Relaxed structures: amorphous In79Hf21 oxide

A learned potential made each cell by melting and quenching, and DFT then relaxed it at 0 K.

A cell of the glass, with its volume free (Hf8In30O61), relaxed in r2SCAN+rVV10:
99
Lattice="10.9706 0 0 0 10.9706 0 0 0 10.9706" pbc="T T T"
In 5.483 6.616 0.082
O 2.192 9.865 0.215
O 1.785 6.715 0.49
O 4.573 8.442 0.531
O 6.616 2.452 0.573
In 10.703 3.346 0.616
O 9.919 7.431 0.727
O 8.713 4.035 0.781
Hf 0.637 0.293 0.872
O 5.327 10.957 0.906
In 4.255 1.817 1.144
O 7.957 9.824 1.131
In 7.863 0.891 1.191
O 9.915 1.406 1.17
In 2.716 8.222 1.539
O 2.095 1.49 1.662
O 6.668 5.917 1.71
In 8.073 7.766 1.715
In 0.135 6.31 1.957
O 4.577 3.637 2.059
O 0.867 4.38 2.104
In 6.926 3.81 2.182
O 3.783 6.394 2.606
O 0.533 10.326 2.604
In 5.4 9.911 2.658
In 2.866 4.442 2.831
O 6.598 8.278 3.134
O 4.254 0.873 3.185
O 7.647 1.867 3.161
O 1.255 7.615 3.164
O 9.5 7.088 3.302
O 3.436 9.252 3.265
In 2.26 0.345 3.514
In 5.718 6.456 3.497
In 10.826 8.971 4.008
O 7.019 4.872 4.109
In 2.968 7.352 4.381
O 6.388 10.653 4.387
O 2.385 5.217 4.777
O 9.3 10.194 4.782
Hf 8.089 0.852 4.852
O 1.99 2.016 4.968
In 8.83 6.072 4.971
In 4.911 1.304 5.054
O 4.394 3.367 5.112
O 1.39 10.327 5.215
O 4.902 7.321 5.255
O 9.574 1.987 5.701
In 6.09 9.06 5.84
In 6.229 4.005 5.916
O 10.554 5.205 5.897
O 10.603 8.062 5.917
O 7.845 7.686 5.955
O 6.706 1.947 6.057
Hf 2.535 3.637 6.09
In 0.445 1.016 6.198
O 2.484 7.88 6.355
O 4.63 10.697 6.404
O 8.017 4.865 6.555
In 0.833 6.595 6.745
Hf 9.159 9.233 6.739
O 7.542 10.504 6.745
In 2.79 9.949 6.797
In 9.767 3.646 7.036
O 0.87 2.871 7.291
O 5.336 5.258 7.396
O 10.197 10.755 7.493
O 3.654 2.817 7.595
O 2.338 5.342 7.611
In 4.035 7.059 7.591
In 7.248 6.562 7.783
O 5.831 8.038 7.755
O 1.673 0.189 8.05
In 6.543 0.878 8.07
O 8.835 8.274 8.529
O 6.2 2.809 8.707
O 3.201 8.976 8.732
O 9.113 2.801 8.799
O 0.64 7.248 8.82
Hf 4.602 4.119 8.934
In 2.216 2.038 8.982
O 8.315 5.376 9.097
O 5.811 10.232 9.143
In 9.952 0.917 9.215
In 1.176 9.272 9.327
O 3.951 6.192 9.554
O 7.987 0.562 9.764
Hf 1.889 5.646 9.78
In 9.689 6.693 9.837
Hf 7.647 3.636 10.026
O 2.838 3.866 10.03
In 7.626 9.461 9.994
O 3.734 1.122 10.138
O 0.059 4.922 10.176
O 0.598 1.853 10.264
O 5.956 4.729 10.301
Hf 4.228 10.12 10.285
O 10.623 10.191 10.328
O 7.307 7.535 10.617

A cell of the glass, with its volume free (Hf8In30O61), relaxed in r2SCAN+rVV10:
99
Lattice="10.8991 0 0 0 10.8991 0 0 0 10.8991" pbc="T T T"
O 6.034 2.247 0.033
O 7.693 8.011 0.104
In 2.918 6.162 0.182
O 3.431 1.733 0.269
Hf 1.002 8.936 0.444
O 8.134 0.517 0.518
O 1.095 2.36 0.463
O 10.73 10.859 0.461
O 7.183 4.482 0.738
O 3.979 4.342 0.756
In 8.953 9.516 1.045
In 4.981 0.525 1.073
In 8.269 6.264 1.063
Hf 5.908 8.348 1.122
Hf 7.549 2.381 1.423
O 1.368 4.861 1.364
O 2.207 7.456 1.643
Hf 2.695 2.969 1.744
O 10.507 8.2 1.908
In 10.648 1.352 2.054
In 5.467 4.922 2.105
O 4.487 9.358 2.109
O 6.416 6.69 2.328
O 1.728 9.936 2.495
O 6.462 1.011 2.599
O 9.189 2.72 2.643
O 7.42 9.034 2.571
O 3.91 1.494 2.711
O 9.225 5.984 2.811
In 0.441 6.208 2.815
O 9.439 10.747 2.938
O 6.612 3.474 3.063
O 1.374 2.158 3.179
Hf 3.106 8.411 3.251
O 3.825 4.056 3.371
In 10.796 9.36 3.686
In 2.533 0.386 4.002
In 7.766 7.42 3.99
In 7.519 10.67 4.005
Hf 5.26 2.337 4.097
In 8.906 4.211 4.087
O 4.231 7.009 4.181
O 1.306 7.624 4.159
O 0.09 4.71 4.32
O 3.631 9.636 4.842
O 7.543 5.629 4.875
In 1.454 3.28 5.017
O 9.551 8.166 4.973
O 0.891 10.572 5.039
O 6.215 1.011 5.214
In 4.108 5.224 5.247
O 3.319 1.903 5.26
O 6.815 8.902 5.319
O 5.397 3.618 5.73
O 8.823 0.142 5.782
In 4.853 8.302 5.942
O 8.373 3.284 5.955
In 0.597 7.718 6.111
O 2.386 4.706 6.168
O 0.212 2.367 6.354
In 6.921 4.818 6.647
O 5.317 6.332 6.692
In 8.605 9.157 6.671
In 7.552 1.445 6.845
In 0.235 0.323 6.856
O 2.528 7.529 7.008
In 4.021 1.188 7.054
In 9.998 3.809 7.374
O 10.813 6.284 7.436
O 10.66 9.187 7.36
O 2.374 0.024 7.756
O 5.813 0.717 7.909
O 8.507 5.245 8.004
In 1.839 5.584 7.972
O 4.785 8.668 8.132
O 7.644 8.023 8.164
O 8.549 2.432 8.474
In 2.653 8.971 8.522
O 8.33 10.687 8.498
O 3.265 2.334 8.635
O 0.635 4.044 8.85
O 6.031 4.537 8.776
In 5.193 6.57 8.775
O 0.161 1.064 8.872
In 9.502 7.181 8.917
In 6.469 9.803 8.866
O 3.471 5.321 9.198
Hf 1.988 1.165 9.74
In 7.885 4.108 9.669
Hf 9.296 0.951 9.805
In 4.607 3.357 9.821
O 1.81 7.562 9.911
O 10.245 8.638 10.227
O 2.345 10.173 10.319
O 9.527 5.631 10.444
O 5.712 9.935 10.746
In 0.017 4.097 10.805
O 4.934 7.004 10.844
O 9.197 2.793 10.883

A cell of the glass, with its volume free (Hf8In30O61), relaxed in r2SCAN+rVV10:
99
Lattice="10.8588 0 0 0 10.8588 0 0 0 10.8588" pbc="T T T"
O 9.958 0.843 0.04
O 2.281 8.821 0.001
O 10.353 8.416 0.065
O 6.023 2.639 0.255
In 2.275 4.952 0.252
O 4.766 9.185 0.286
O 4.07 0.967 0.492
O 0.379 5.843 0.48
O 1.059 3.077 0.561
O 1.638 0.388 0.746
O 9.104 3.354 0.736
In 7.243 4.355 0.735
O 8.662 6.063 0.817
In 8.358 10.78 1.069
O 7.629 8.808 1.292
In 1.014 7.697 1.438
Hf 3.307 10.116 1.442
In 4.892 7.159 1.499
In 0.104 1.587 1.825
O 2.936 6.364 1.778
O 3.787 3.688 2.046
In 10.071 4.72 1.999
Hf 5.198 2.169 2.123
O 6.49 6.056 2.118
O 6.799 0.625 2.308
Hf 8.217 7.317 2.527
O 6.97 3.33 2.645
O 1.763 9.231 2.745
O 9.6 0.163 2.844
O 10.241 7.5 2.753
O 4.451 8.723 2.782
O 4.155 0.402 2.944
O 0.954 4.96 3.234
O 9.891 2.915 3.298
Hf 3.133 4.944 3.442
O 1.228 1.354 3.573
O 8.766 5.613 3.65
In 8.171 1.752 3.782
In 5.987 10.098 3.785
O 7.239 8.289 4.062
O 5.092 2.456 4.152
In 6.882 4.778 4.194
In 0.335 10.246 4.217
O 4.925 5.521 4.374
In 3.087 8.512 4.396
In 3.106 1.396 4.48
In 10.813 6.413 4.532
In 0.577 3.249 4.695
O 2.705 3.567 4.805
O 2.518 6.584 4.835
O 7.073 0.557 5.119
O 0.031 8.299 5.314
O 2.266 10.221 5.272
O 7.696 3.296 5.536
O 4.857 9.232 5.475
O 10.608 4.824 5.895
O 10.214 0.048 5.975
In 6.528 8.028 6.043
In 5.912 2.113 6.078
O 1.293 1.982 6.216
O 3.976 1.226 6.347
In 4.077 5.653 6.278
O 7.512 6.006 6.475
In 9.78 8.914 6.914
In 8.901 4.328 6.986
In 3.462 10.166 7.046
O 7.754 9.278 7.14
O 4.928 3.863 7.152
O 2.385 4.93 7.173
In 2.866 2.926 7.273
O 5.083 7.087 7.396
Hf 0.203 1.04 7.563
O 2.6 8.318 7.722
In 1.411 6.553 7.771
O 9.353 2.19 7.945
In 8.033 0.34 8.016
O 6.409 1.584 8.119
O 10.538 7.449 8.216
In 6.584 6.119 8.421
O 9.936 10.338 8.503
O 4.776 9.656 8.614
O 1.703 0.146 8.734
O 3.831 1.685 8.812
O 1.045 2.598 8.801
O 9.76 4.913 8.883
In 5.293 3.312 9.216
O 7.982 7.399 9.283
O 7.006 4.452 9.44
Hf 3.64 8.073 9.484
O 2.519 6.409 9.588
In 5.332 0.475 9.728
In 10.103 3.046 9.852
Hf 9.727 6.681 9.981
O 7.29 10.617 10.024
O 3.394 3.657 10.083
Hf 2.364 1.832 10.236
O 5.3 6.913 10.195
In 0.432 10.056 10.164
In 6.705 8.625 10.291
